Relaxed structures from a DFT study of an O vacancy in a stack of amorphous HfO2 between TaN(001) electrodes with 4.8 more O per nm²

They can include metastable forms and reference structures, such as a clean host or a free molecule. Learned potentials proposed many of the starting structures, and made any amorphous part.

A periodic cell (Hf57N65O125Ta65), relaxed in r2SCAN:
312
Lattice="11.2093 0 0 0 11.2093 0 -0.2153 0.2225 28.7962" pbc="T T T"
Ta 3.594 1.169 0.049
Ta 10.725 0.158 0.07
N 5.771 1.387 0.074
Ta 7.817 1.941 0.107
Ta 1.038 2.78 0.119
Ta 5.448 3.678 0.093
N 5.058 5.794 0.135
Ta 7.236 6.286 0.12
Ta 1.941 9.796 0.09
N 4.096 10.209 0.116
N 8.305 10.843 0.123
N 3.242 3.285 0.168
Ta 9.675 4.309 0.155
N 0.575 4.919 0.236
N 6.831 8.363 0.224
N 10.995 9.244 0.204
N 9.309 6.643 0.278
N 2.292 7.675 0.269
N 2.837 5.465 1.554
Ta 1.579 0.6 2.047
N 6.188 10.414 2.025
N 3.668 1.305 2.144
Ta 10.246 2.411 2.103
Ta 7.622 3.982 2.065
N 0.201 7.085 2.082
N 4.547 8.018 2.111
N 8.948 8.823 2.153
N 10.545 0.173 2.345
Ta 5.859 1.382 2.328
N 8.081 1.821 2.3
Ta 3.18 3.505 2.318
N 5.42 3.612 2.311
N 7.033 6.097 2.303
N 2.032 9.589 2.277
Ta 4.072 10.289 2.282
Ta 8.275 10.841 2.304
N 1.151 2.813 2.383
Ta 0.844 5.034 2.373
Ta 4.831 5.783 2.385
Ta 9.202 6.689 2.403
Ta 2.41 7.373 2.386
Ta 6.799 8.326 2.365
Ta 11.109 9.231 2.412
N 9.803 4.534 2.471
N 1.627 0.704 4.25
Ta 3.755 0.95 4.27
N 10.087 2.245 4.33
Ta 0.304 7.179 4.34
Ta 4.541 7.841 4.341
N 7.531 4.04 4.36
Ta 7.254 6.312 4.444
Ta 8.771 8.707 4.446
Ta 6.334 10.645 4.356
N 8.574 10.921 4.441
Ta 7.917 1.833 4.473
N 3.178 3.13 4.531
Ta 5.285 3.754 4.519
Ta 2.861 5.381 4.521
Ta 1.839 9.747 4.471
N 4.121 10.038 4.548
Ta 10.743 0.176 4.592
N 5.767 1.604 4.592
Ta 1.012 2.778 4.607
N 0.656 5.001 4.619
N 9.454 6.587 4.606
N 2.411 7.609 4.626
Ta 9.73 4.432 4.716
N 5.075 5.846 4.716
N 6.596 8.463 4.653
N 10.887 9.218 4.684
N 3.561 1.01 6.495
N 6.258 10.647 6.548
Ta 1.435 0.723 6.573
N 7.944 1.826 6.639
Ta 10.139 2.466 6.647
Ta 7.788 4.04 6.633
N 4.482 8.001 6.623
N 2.051 9.823 6.634
Ta 8.379 10.804 6.614
Ta 3.416 3.162 6.744
N 5.608 3.764 6.703
N 2.815 5.407 6.745
N 7.158 6.233 6.679
N 0.297 7.047 6.709
N 8.859 8.801 6.695
Ta 5.65 1.571 6.803
Ta 0.703 4.8 6.766
Ta 9.303 6.802 6.781
Ta 2.377 7.694 6.837
N 10.478 0.233 6.862
N 1.169 2.791 6.859
Ta 6.593 8.414 6.885
Ta 11.128 9.259 6.916
Ta 4.189 10.175 6.909
Ta 4.972 5.838 7.016
N 9.842 4.66 7.085
N 1.576 0.671 8.74
N 8.411 10.876 8.724
Ta 3.781 0.99 8.838
Ta 8.149 2.143 8.765
N 10.219 2.368 8.767
N 7.655 4.14 8.839
Ta 6.32 10.385 8.805
N 6.002 1.517 8.899
N 3.115 3.11 8.872
Ta 5.246 3.707 8.91
Ta 7.291 6.235 8.911
N 9.341 6.848 8.92
Ta 4.574 7.843 8.948
Ta 1.917 9.699 8.905
N 0.745 4.898 9.034
Ta 2.94 5.261 9.039
Ta 0.319 7.287 8.979
N 2.464 7.457 8.971
N 6.901 8.35 9.094
N 10.898 9.227 9.112
N 4.098 9.991 9.13
Ta 10.455 11.208 9.059
Ta 9.848 4.508 9.345
N 5.106 5.785 9.345
Ta 0.928 2.559 9.565
Ta 8.837 8.819 9.745
O -0.024 0.953 10.669
O 6.231 10.63 10.838
O 4.077 0.846 10.94
O 8.108 2.057 10.872
O 5.18 3.38 10.938
O 7.275 5.921 10.913
O 9.444 10.339 10.911
O 2.834 5.21 10.979
O 9.893 5.569 11.003
O 0.713 7.217 11.037
Hf 6.122 1.447 11.066
O 10.774 3.425 11.068
O 4.646 7.919 11.102
O 2.048 9.93 11.086
O 1.949 2.389 11.223
Hf 5.378 6.03 11.593
O 8.542 8.19 11.552
Hf 4.265 9.922 11.594
Hf 0.838 5.241 11.852
Hf 1.128 0.641 12.252
Hf 3.64 2.968 12.417
Hf 9.281 2.515 12.481
Hf 8.793 6.256 12.498
Hf 1.23 8.512 12.552
Hf 9.287 9.76 12.813
O 8.173 4.225 12.943
O 0.073 10.21 12.885
O 5.772 1.727 13.015
O 4.592 4.824 13.026
O 8.383 0.484 13.092
O 6.733 6.698 13.113
O 2.875 1.115 13.168
O 2.032 4.079 13.183
O 5.492 9.964 13.175
O 1.722 6.624 13.332
O 10.365 7.89 13.261
O 3.026 9.28 13.306
O 11.014 1.778 13.351
O 10.688 5.31 13.416
Hf 6.528 0.15 14.038
O 7.838 9.248 14.374
Hf 3.136 5.26 14.45
O 4.377 7.043 14.488
O 9.035 2.665 14.665
O 3.765 3.028 14.703
Hf -0.097 6.711 14.845
Hf 6.421 7.654 14.808
O 8.826 6.156 14.884
Hf 7.785 4.258 14.975
O 1.231 8.531 14.987
O 1.061 0.321 15.114
Hf 2.965 0.971 15.139
O 4.868 0.519 15.335
Hf 3.36 8.579 15.277
Hf 10.555 1.58 15.39
O 9.901 10.859 15.448
O 1.6 5.904 15.773
O 5.288 9.101 15.799
O 6.499 5.871 15.934
O 6.548 2.99 15.975
O 10.051 8.207 16.029
O 7.165 11.282 15.992
Hf 0.313 9.82 16.217
O 3.92 5.001 16.446
Hf 8.435 9.787 16.429
Hf 4.62 3.144 16.627
O 3.025 10.33 16.551
O 0.182 2.85 16.719
O 7.426 8.029 16.747
O 2.87 2.042 16.82
O 8.653 4.314 16.897
Hf 8.744 6.495 16.96
O 3.493 7.473 17.05
Hf 5.443 10.705 17.066
O 10.712 5.859 17.156
O 9.093 1.486 17.51
O 0.814 0.325 17.69
Hf 5.23 6.215 17.674
O 5.394 1.496 17.771
Hf 1.98 6.266 17.765
O 1.116 8.683 17.802
O 9.926 9.916 17.933
Hf 7.372 2.521 17.955
Hf 10.406 4.043 18.064
O 7.162 10.069 18.157
O 5.729 4.178 18.259
Hf 1.746 2.358 18.408
O 1.32 4.379 18.593
O 7.285 6.168 18.591
Hf 2.339 10.292 18.605
O 9.277 7.603 18.719
Hf 10.291 0.433 18.872
O 3.656 5.793 18.948
O 4.468 10.512 18.92
O 3.608 3.021 19.065
O 5.401 7.886 19.078
Hf 7.32 8.284 19.195
O 11.054 2.32 19.292
O 8.539 3.527 19.304
Hf 10.972 8.373 19.387
O 0.959 6.783 19.512
O 2.552 0.856 19.614
O 6.74 1.549 19.741
Hf 4.637 1.316 19.776
O 0.457 10.259 19.926
O 10.292 4.9 20.119
O 2.692 9.028 20.137
Hf 4.422 4.442 20.24
O 9.164 0.964 20.431
Hf 8.082 5.304 20.363
Hf 4.63 9.134 20.784
O 7.998 7.217 20.925
O 6.91 9.456 20.906
Hf 1.034 5.37 21.04
Hf 9.98 2.809 21.057
O 6.247 4.799 21.152
Hf 7.351 0.345 21.295
O 4.73 2.696 21.412
O 5.178 11.279 21.375
O 0.775 3.262 21.547
O 3.026 5.025 21.541
O 10.791 8.406 21.535
O 4.667 7.462 21.804
Hf 1.481 9.549 21.859
O 8.592 4.127 22.042
O 1.79 7.194 22.115
O 3.412 9.938 22.358
O 8.762 10.532 22.422
Hf 8.37 8.523 22.478
O 0.67 11.22 22.557
O 7.099 1.703 22.665
O 10.196 1.827 22.747
O -0.041 5.435 22.692
Hf 6.111 3.477 22.845
Hf 3.589 6.452 23.104
O 9.236 6.869 23.165
Hf 4.296 0.275 23.35
Hf 0.909 2.336 23.388
Hf 0.13 7.368 23.485
O 4.676 4.733 23.826
Hf 9.364 4.866 23.792
Hf 10.219 11.044 23.757
O 2.651 1.303 23.918
O 1.314 9.037 23.964
O 6.121 10.85 24
O 7.207 8.327 24.085
O 9.865 8.989 24.189
O 5.123 2.129 24.285
O 2.009 3.787 24.372
O 7.409 3.411 24.534
O 4.375 7.938 24.51
O 10.675 3.524 24.628
O 1.98 6.602 24.588
O 8.909 0.93 24.846
O 7.907 5.727 24.834
O 0.356 1.037 25.027
O 3.674 10.405 25.042
Hf 6.994 1.342 25.063
O 10.543 6.231 25.083
Hf 5.915 9.33 25.346
Hf 3.82 3.47 25.414
Hf 8.727 7.529 25.435
Hf 2.679 8.371 25.499
Hf 0.862 4.899 25.728
Hf 2.157 0.393 25.827
Hf 9.981 2.216 26.333
Hf 7.349 4.495 26.391
O 7.782 9.086 26.487
O 6.207 11.22 26.531
O 3.334 1.757 26.645
O 2.769 4.771 26.575
O 5.339 3.89 26.749
O 7.768 2.27 26.792
O 9.372 4.349 26.807
O 1.825 9.83 26.798
O 0.579 3.184 26.889
O 10.2 0.326 27.003
O 7.224 6.514 26.957
O 9.944 8.043 27.045
O 0.95 6.591 27.071
O 3.442 7.271 27.056
O 5.071 9.088 27.142
Ta 2.55 5.893 28.282
Ta 8.626 9.03 28.333
Ta 5.974 10.6 28.403
N 1.331 0.93 28.487
N 7.316 4.339 28.623
Ta -0.097 7.357 28.593
N 9.796 2.419 28.662
Ta 4.296 8.109 28.718

A periodic cell (Hf57N65O125Ta65), relaxed in r2SCAN:
312
Lattice="11.2093 0 0 0 11.2093 0 -0.2153 0.2225 28.7962" pbc="T T T"
Ta 10.766 0.129 0.03
Ta 3.634 1.131 0.042
N 5.825 1.323 0.061
Ta 7.874 1.902 0.082
Ta 1.06 2.756 0.117
Ta 5.519 3.591 0.078
Ta 9.722 4.272 0.141
Ta 7.151 6.269 0.053
Ta 1.966 9.752 0.077
N 4.141 10.161 0.115
N 8.356 10.793 0.108
N 3.277 3.233 0.172
N 0.602 4.882 0.23
N 5.055 5.728 0.158
N 6.841 8.35 0.204
N 11.034 9.212 0.184
N 9.29 6.593 0.253
N 2.332 7.624 0.253
N 2.862 5.42 1.547
N 0.222 7.045 2.043
N 6.215 10.386 2.038
Ta 1.618 0.543 2.06
N 3.71 1.268 2.141
Ta 10.267 2.377 2.094
Ta 7.625 3.918 2.062
N 4.569 7.982 2.097
N 8.966 8.77 2.104
N 10.583 0.13 2.335
Ta 5.898 1.351 2.324
N 8.119 1.756 2.269
Ta 3.199 3.464 2.309
N 5.429 3.571 2.309
N 7.066 6.066 2.259
N 2.049 9.532 2.263
Ta 4.084 10.248 2.269
Ta 8.316 10.784 2.276
N 1.171 2.768 2.385
N 9.81 4.501 2.435
Ta 0.867 5 2.361
Ta 4.854 5.741 2.382
Ta 9.227 6.66 2.389
Ta 2.433 7.329 2.365
Ta 6.805 8.302 2.358
Ta 11.13 9.187 2.391
N 1.633 0.652 4.269
Ta 3.759 0.906 4.264
N 10.091 2.204 4.312
N 7.531 4.006 4.337
Ta 0.295 7.135 4.316
Ta 4.564 7.8 4.327
Ta 7.901 1.799 4.429
Ta 7.257 6.279 4.422
Ta 8.785 8.67 4.408
Ta 6.343 10.621 4.357
N 8.575 10.886 4.424
N 3.187 3.092 4.517
Ta 5.283 3.72 4.511
Ta 2.869 5.351 4.517
Ta 1.841 9.705 4.45
N 4.127 9.996 4.531
Ta 10.736 0.146 4.591
N 5.752 1.57 4.595
Ta 1.029 2.721 4.612
N 0.662 4.951 4.578
N 9.448 6.543 4.599
N 2.42 7.579 4.598
N 6.616 8.436 4.646
Ta 9.739 4.382 4.679
N 5.087 5.809 4.706
N 10.893 9.183 4.658
N 3.557 0.977 6.494
N 6.266 10.624 6.539
Ta 1.427 0.697 6.581
N 7.932 1.801 6.607
Ta 10.125 2.439 6.619
Ta 7.778 4.016 6.599
N 4.476 7.959 6.604
N 2.03 9.773 6.613
Ta 8.395 10.797 6.604
Ta 3.412 3.14 6.726
N 5.6 3.725 6.679
Ta 0.644 4.779 6.73
N 2.807 5.369 6.739
N 7.182 6.218 6.665
N 0.3 7.032 6.663
N 8.837 8.787 6.661
Ta 5.653 1.538 6.808
Ta 9.33 6.804 6.773
Ta 2.38 7.628 6.811
N 10.48 0.216 6.885
N 1.149 2.775 6.906
Ta 6.578 8.396 6.87
Ta 11.098 9.236 6.892
Ta 4.19 10.133 6.856
N 9.795 4.633 7.02
Ta 4.993 5.804 6.992
N 1.579 0.586 8.735
N 10.157 2.375 8.737
N 8.396 10.864 8.724
Ta 3.793 0.979 8.826
Ta 8.072 2.151 8.759
N 7.65 4.152 8.797
Ta 6.319 10.372 8.798
N 3.115 3.088 8.855
Ta 5.269 3.684 8.915
N 0.695 5.036 8.861
Ta 7.218 6.202 8.913
N 9.316 6.794 8.911
Ta 4.592 7.861 8.932
Ta 1.92 9.622 8.892
N 5.978 1.487 8.976
Ta 2.877 5.24 9.009
Ta 0.316 7.27 8.977
N 2.475 7.412 8.951
N 6.9 8.334 9.07
N 10.861 9.238 9.113
N 4.091 9.989 9.058
Ta 10.408 11.206 9.09
N 5.023 5.776 9.298
Ta 9.892 4.51 9.369
Ta 0.936 2.488 9.468
Ta 8.807 8.795 9.773
O -0.076 0.971 10.636
O 7.962 2.259 10.77
O 6.198 10.548 10.789
O 4.049 0.83 10.919
O 5.147 3.487 10.888
O 11.001 3.549 10.853
O 2.707 5.024 10.949
O 7.177 5.914 10.906
O 0.653 7.178 11.024
O 2.175 9.664 10.957
O 9.336 10.34 10.975
O 9.742 5.447 11.101
O 4.66 7.902 11.064
O 1.913 2.283 11.155
Hf 6.06 1.345 11.275
O 8.488 8.117 11.52
Hf 5.281 5.98 11.577
Hf 4.218 9.941 11.568
Hf 0.681 5.274 11.961
Hf 3.463 3.111 12.273
Hf 0.815 0.968 12.448
Hf 1.297 8.567 12.517
Hf 8.797 2.599 12.592
Hf 8.616 6.284 12.558
O 0.182 10.285 12.698
O 7.55 1.03 12.829
Hf 9.322 9.659 12.883
O 5.233 2.287 13.018
O 7.87 4.341 13.015
O 4.369 4.901 13.064
O 6.494 6.71 13.093
O 5.254 10.809 13.064
O 1.867 4.099 13.235
O 10.351 7.968 13.23
O 10.551 1.943 13.349
O 3.152 9.166 13.271
O 2.581 1.348 13.364
O 1.629 6.635 13.366
O 10.526 5.423 13.512
Hf 6.002 0.912 14.236
O 7.744 9.012 14.199
Hf 3.015 5.257 14.566
O 9.475 10.852 14.562
O 8.468 2.6 14.701
O 4.27 6.991 14.661
O 8.45 6.3 14.81
Hf 6.314 7.63 14.846
O 1.141 8.704 14.826
Hf -0.095 6.853 14.882
Hf 7.434 4.347 15.044
O 3.357 3.22 15.139
O 0.669 0.494 15.195
Hf 3.21 8.54 15.337
Hf 2.567 1.19 15.367
Hf 9.996 1.477 15.472
O 4.489 0.705 15.603
O 5.154 9.23 15.686
O 7.047 0.152 15.79
O 1.708 6.364 15.853
O 6.141 3.096 15.986
O 10.027 8.409 15.973
Hf 8.402 9.845 16.04
O 6.317 5.929 16.084
Hf 0.349 9.925 16.276
O 11.057 2.917 16.371
O 2.58 10.323 16.483
O 10.579 5.798 16.726
O 7.399 8.13 16.729
O 8.438 4.359 16.848
O 3.729 5.165 16.77
Hf 8.627 6.506 16.899
Hf 4.294 3.24 16.972
Hf 5.492 10.75 17.061
O 2.591 2.016 17.218
O 3.577 7.709 17.29
O 8.849 1.649 17.382
Hf 10.425 4.041 17.802
O 5.37 1.576 17.852
Hf 2.138 6.346 17.873
Hf 5.266 6.403 17.867
O 0.967 8.69 17.863
O 0.651 0.194 17.979
Hf 7.207 2.732 18.018
O 7.277 10.249 17.97
O 5.708 4.268 18.415
O 1.271 4.373 18.474
O 9.46 7.475 18.475
Hf 9.941 0.381 18.615
O 7.328 6.273 18.632
Hf 2.338 10.201 18.702
O 4.484 10.578 18.836
Hf 1.679 2.308 18.954
O 10.863 2.333 19.082
O 5.646 8.075 19.12
Hf 7.671 8.498 19.09
O 3.621 3.073 19.23
O 3.749 5.937 19.184
O 8.537 3.665 19.268
O 9.403 9.789 19.401
O 1.01 6.756 19.566
Hf 10.93 8.363 19.58
Hf 4.692 1.303 19.832
O 6.765 1.645 19.786
O 2.63 0.769 19.865
O 0.788 10.023 20.1
O 10.345 4.919 20.203
O 2.967 8.932 20.15
O 9.15 1.12 20.378
Hf 4.544 4.488 20.366
Hf 8.218 5.389 20.362
O 8.39 7.346 20.79
Hf 4.866 9.058 20.797
O 7.065 9.479 20.943
Hf 10.024 2.86 20.951
Hf 1.121 5.329 21.02
O 1.003 3.133 21.223
O 6.369 4.882 21.216
Hf 7.479 0.362 21.274
O 5.305 11.272 21.361
O 4.858 2.719 21.498
O 3.096 4.988 21.65
O 10.876 8.385 21.709
O 4.829 7.388 21.831
Hf 1.714 9.473 21.874
O 8.633 4.129 22.063
O 1.921 7.207 22.122
Hf 8.617 8.581 22.392
O 3.608 9.892 22.407
O 8.929 10.6 22.407
O 0.867 11.193 22.605
O 7.218 1.677 22.706
O 10.387 1.884 22.651
O 0.119 5.327 22.713
Hf 6.297 3.485 22.837
Hf 3.725 6.41 23.134
O 9.365 6.857 23.173
Hf 4.448 0.268 23.326
Hf 1.067 2.32 23.289
Hf 0.302 7.333 23.49
Hf 10.383 11.075 23.712
Hf 9.446 4.857 23.809
O 2.817 1.336 23.892
O 4.821 4.711 23.861
O 7.405 8.381 24.02
O 1.472 8.986 24.03
O 6.246 10.823 24.006
O 10.039 9.024 24.2
O 5.283 2.12 24.332
O 2.121 3.764 24.332
O 7.575 3.45 24.537
O 4.542 7.92 24.529
O 10.77 3.524 24.625
O 2.144 6.568 24.603
O 9.061 0.979 24.803
O 8.082 5.785 24.948
O 0.496 1.099 24.971
Hf 7.125 1.318 25.038
O 3.781 10.404 25.023
O 10.69 6.222 25.073
Hf 8.935 7.607 25.33
Hf 6.054 9.267 25.304
Hf 3.93 3.416 25.378
Hf 2.838 8.387 25.502
Hf 0.984 4.871 25.684
Hf 2.263 0.368 25.765
Hf 10.073 2.235 26.291
Hf 7.405 4.489 26.396
O 7.858 8.976 26.507
O 6.343 11.174 26.513
O 2.872 4.715 26.578
O 3.396 1.71 26.655
O 7.842 2.242 26.781
O 5.412 3.814 26.76
O 9.43 4.328 26.824
O 1.92 9.831 26.792
O 0.656 3.182 26.893
O 10.324 0.331 26.959
O 6.923 6.426 26.964
O 10.037 7.991 27.044
O 1.039 6.514 27.075
O 3.53 7.231 27.07
O 5.105 9.099 27.095
Ta 2.627 5.837 28.269
Ta 8.703 8.934 28.35
Ta 6.02 10.585 28.353
N 1.376 0.908 28.531
N 7.376 4.318 28.63
Ta -0.028 7.286 28.586
N 9.844 2.385 28.653
Ta 4.373 8.104 28.694

A periodic cell (Hf57N65O125Ta65), relaxed in r2SCAN:
312
Lattice="11.2093 0 0 0 11.2093 0 -0.2153 0.2225 28.7962" pbc="T T T"
Ta 10.756 0.136 0.03
Ta 7.127 6.266 0.046
Ta 3.63 1.134 0.053
N 5.816 1.325 0.063
Ta 7.867 1.904 0.084
Ta 1.042 2.76 0.123
Ta 5.511 3.592 0.087
Ta 9.714 4.269 0.139
Ta 1.954 9.752 0.083
N 4.131 10.162 0.122
N 8.343 10.793 0.107
N 3.262 3.233 0.181
N 0.588 4.879 0.229
N 5.035 5.727 0.166
N 9.267 6.587 0.247
N 6.825 8.351 0.204
N 11.02 9.219 0.178
N 2.322 7.623 0.253
N 2.844 5.423 1.554
N 0.199 7.045 2.026
N 6.199 10.391 2.043
Ta 1.603 0.53 2.08
N 3.696 1.271 2.147
Ta 10.255 2.368 2.091
Ta 7.598 3.92 2.065
N 4.553 7.986 2.106
N 8.956 8.764 2.093
N 10.572 0.119 2.344
Ta 5.888 1.351 2.329
N 8.105 1.755 2.272
Ta 3.179 3.468 2.314
N 5.405 3.574 2.319
N 7.048 6.074 2.261
N 2.037 9.525 2.272
Ta 4.07 10.248 2.272
Ta 8.304 10.779 2.273
N 1.153 2.766 2.397
N 9.787 4.492 2.433
Ta 0.844 5.006 2.363
Ta 4.836 5.747 2.391
Ta 9.206 6.654 2.388
Ta 2.415 7.339 2.366
Ta 6.79 8.311 2.359
Ta 11.121 9.178 2.376
N 1.603 0.639 4.295
Ta 3.739 0.904 4.271
N 10.091 2.215 4.312
N 7.512 4.002 4.337
Ta 0.321 7.103 4.301
Ta 4.545 7.797 4.339
Ta 7.9 1.801 4.436
Ta 7.259 6.264 4.436
Ta 8.762 8.652 4.398
Ta 6.333 10.624 4.365
N 8.561 10.874 4.418
N 3.172 3.092 4.522
Ta 5.261 3.718 4.522
Ta 2.861 5.355 4.527
Ta 1.836 9.701 4.46
N 4.122 9.999 4.54
Ta 10.702 0.139 4.624
N 5.739 1.57 4.596
Ta 1.027 2.71 4.638
N 0.654 4.931 4.588
N 9.46 6.55 4.585
N 2.419 7.583 4.628
N 6.597 8.43 4.643
N 10.886 9.154 4.602
Ta 9.717 4.397 4.68
N 5.08 5.809 4.709
N 3.545 0.975 6.499
N 6.272 10.619 6.547
Ta 1.409 0.708 6.604
N 7.919 1.808 6.611
Ta 10.117 2.447 6.621
Ta 7.766 4.026 6.596
N 4.465 7.956 6.605
N 8.818 8.778 6.644
N 2.004 9.781 6.617
Ta 8.425 10.809 6.605
Ta 3.398 3.139 6.732
N 5.589 3.717 6.684
Ta 0.636 4.781 6.733
N 7.174 6.218 6.671
N 0.281 7.058 6.654
Ta 5.646 1.526 6.809
N 2.793 5.369 6.751
Ta 9.333 6.795 6.753
Ta 11.047 9.29 6.793
N 10.473 0.258 6.925
N 1.136 2.783 6.941
Ta 2.354 7.633 6.866
Ta 6.571 8.399 6.871
Ta 4.176 10.133 6.857
N 9.788 4.637 7.035
Ta 4.985 5.806 6.997
N 1.582 0.563 8.744
N 10.153 2.381 8.743
N 8.389 10.859 8.725
Ta 3.791 0.985 8.831
Ta 8.068 2.151 8.759
N 7.642 4.148 8.796
Ta 6.318 10.363 8.8
N 3.111 3.083 8.864
Ta 5.268 3.671 8.918
N 0.684 5.09 8.854
Ta 7.211 6.198 8.912
N 9.315 6.817 8.888
Ta 4.592 7.851 8.945
Ta 1.979 9.579 8.892
N 5.98 1.478 8.978
Ta 2.874 5.247 9.012
Ta 0.367 7.281 8.979
N 2.517 7.389 9.03
N 10.889 9.249 9.025
N 6.893 8.326 9.073
N 4.12 9.99 9.077
Ta 10.383 11.204 9.121
N 5.024 5.764 9.309
Ta 9.905 4.514 9.36
Ta 0.947 2.459 9.464
Ta 8.812 8.772 9.742
O 11.124 0.977 10.648
O 7.967 2.26 10.77
O 11.029 3.561 10.834
O 6.217 10.544 10.795
O 4.059 0.828 10.925
O 5.153 3.476 10.888
O 7.193 5.914 10.905
O 9.395 10.325 10.941
O 2.689 4.996 10.953
O 0.657 7.188 11.028
O 2.199 9.655 10.964
O 9.754 5.453 11.092
O 4.681 7.901 11.075
O 1.919 2.262 11.159
Hf 6.066 1.341 11.283
O 8.499 8.123 11.505
Hf 5.3 5.983 11.582
Hf 4.237 9.946 11.579
Hf 0.693 5.274 11.954
Hf 3.466 3.111 12.269
Hf 0.824 0.97 12.459
Hf 1.318 8.568 12.52
Hf 8.803 2.598 12.593
Hf 8.634 6.289 12.554
O 0.196 10.282 12.697
O 7.565 1.024 12.827
Hf 9.336 9.659 12.866
O 5.247 2.304 13.023
O 7.887 4.344 13.016
O 4.371 4.905 13.057
O 6.512 6.707 13.096
O 5.267 10.838 13.066
O 1.87 4.096 13.241
O 10.352 7.969 13.231
O 3.17 9.169 13.281
O 2.594 1.348 13.367
O 10.558 1.952 13.35
O 1.64 6.635 13.366
O 10.535 5.426 13.508
Hf 6.021 0.94 14.246
O 7.757 9.008 14.191
O 9.486 10.849 14.55
Hf 3.022 5.255 14.564
O 8.464 2.592 14.7
O 4.282 6.989 14.662
O 8.466 6.3 14.813
Hf 6.325 7.63 14.847
O 1.15 8.703 14.824
Hf -0.088 6.852 14.88
Hf 7.444 4.351 15.042
O 3.368 3.218 15.138
O 0.677 0.495 15.186
Hf 3.219 8.535 15.341
Hf 2.58 1.183 15.367
Hf 10.001 1.475 15.47
O 4.503 0.703 15.603
O 5.164 9.225 15.69
O 7.06 0.15 15.79
O 1.717 6.365 15.851
O 6.149 3.093 15.98
O 10.038 8.411 15.975
Hf 8.414 9.842 16.029
O 6.327 5.927 16.083
Hf 0.359 9.927 16.272
O 11.061 2.914 16.369
O 2.588 10.325 16.48
O 10.589 5.797 16.726
O 7.41 8.129 16.727
O 8.446 4.358 16.847
O 3.737 5.164 16.77
Hf 8.637 6.505 16.9
Hf 4.303 3.239 16.969
Hf 5.504 10.748 17.06
O 2.602 2.015 17.214
O 3.582 7.707 17.292
O 8.857 1.65 17.383
O 5.38 1.575 17.85
Hf 10.432 4.039 17.801
Hf 2.145 6.337 17.871
Hf 5.273 6.403 17.867
O 0.971 8.699 17.862
O 0.663 0.205 17.977
Hf 7.214 2.733 18.02
O 7.286 10.248 17.969
O 5.716 4.266 18.412
O 1.279 4.369 18.467
O 9.469 7.472 18.478
Hf 9.95 0.383 18.614
O 7.335 6.273 18.63
Hf 2.346 10.202 18.701
O 4.491 10.578 18.833
Hf 1.684 2.302 18.947
O 10.869 2.335 19.083
O 5.653 8.075 19.118
Hf 7.679 8.499 19.086
O 3.627 3.071 19.227
O 3.757 5.935 19.183
O 8.544 3.666 19.269
O 9.413 9.789 19.394
O 1.019 6.755 19.561
Hf 10.94 8.364 19.577
Hf 4.698 1.302 19.828
O 6.77 1.651 19.787
O 2.637 0.769 19.864
O 2.974 8.932 20.149
O 0.795 10.027 20.099
O 10.351 4.921 20.201
O 9.155 1.122 20.375
Hf 4.547 4.485 20.365
Hf 8.223 5.39 20.362
O 8.392 7.347 20.789
Hf 4.872 9.058 20.796
O 7.072 9.483 20.938
Hf 10.028 2.863 20.951
Hf 1.125 5.331 21.022
O 1.006 3.136 21.225
O 6.372 4.88 21.215
Hf 7.482 0.366 21.273
O 5.311 11.272 21.359
O 4.858 2.716 21.499
O 3.101 4.988 21.649
O 10.883 8.385 21.705
O 4.834 7.391 21.834
Hf 1.719 9.476 21.873
O 8.64 4.134 22.064
O 1.926 7.206 22.121
Hf 8.621 8.584 22.388
O 3.613 9.895 22.404
O 8.932 10.604 22.404
O 0.873 11.195 22.604
O 7.219 1.679 22.707
O 10.39 1.884 22.65
O 0.121 5.33 22.713
Hf 6.296 3.486 22.838
Hf 3.728 6.411 23.135
O 9.367 6.862 23.172
Hf 4.452 0.272 23.322
Hf 1.071 2.326 23.288
Hf 0.308 7.334 23.488
Hf 10.386 11.085 23.706
Hf 9.443 4.865 23.815
O 2.821 1.342 23.89
O 4.822 4.712 23.863
O 7.411 8.39 24.016
O 1.48 8.987 24.028
O 6.246 10.824 24.007
O 10.047 9.032 24.195
O 5.285 2.123 24.334
O 2.122 3.767 24.334
O 7.576 3.461 24.535
O 4.545 7.921 24.531
O 10.767 3.529 24.625
O 2.148 6.571 24.605
O 9.06 0.983 24.803
O 0.497 1.104 24.968
Hf 7.124 1.32 25.039
O 8.089 5.8 24.965
O 3.781 10.407 25.018
O 10.695 6.228 25.071
Hf 8.945 7.622 25.325
Hf 6.055 9.266 25.304
Hf 3.928 3.416 25.383
Hf 2.841 8.391 25.505
Hf 0.983 4.873 25.686
Hf 2.264 0.369 25.758
Hf 10.07 2.24 26.29
Hf 7.396 4.493 26.397
O 7.849 8.965 26.51
O 6.342 11.173 26.512
O 2.87 4.713 26.582
O 3.387 1.71 26.661
O 7.834 2.245 26.779
O 5.406 3.812 26.763
O 9.423 4.331 26.826
O 1.919 9.839 26.794
O 0.651 3.183 26.895
O 10.328 0.337 26.959
O 6.871 6.417 26.964
O 10.032 7.991 27.048
O 1.036 6.508 27.078
O 3.524 7.231 27.074
O 5.09 9.106 27.092
Ta 2.621 5.835 28.274
Ta 8.697 8.925 28.358
Ta 6.011 10.586 28.351
N 1.37 0.914 28.555
N 9.832 2.387 28.647
N 7.369 4.32 28.63
Ta -0.033 7.283 28.592
Ta 4.363 8.108 28.695
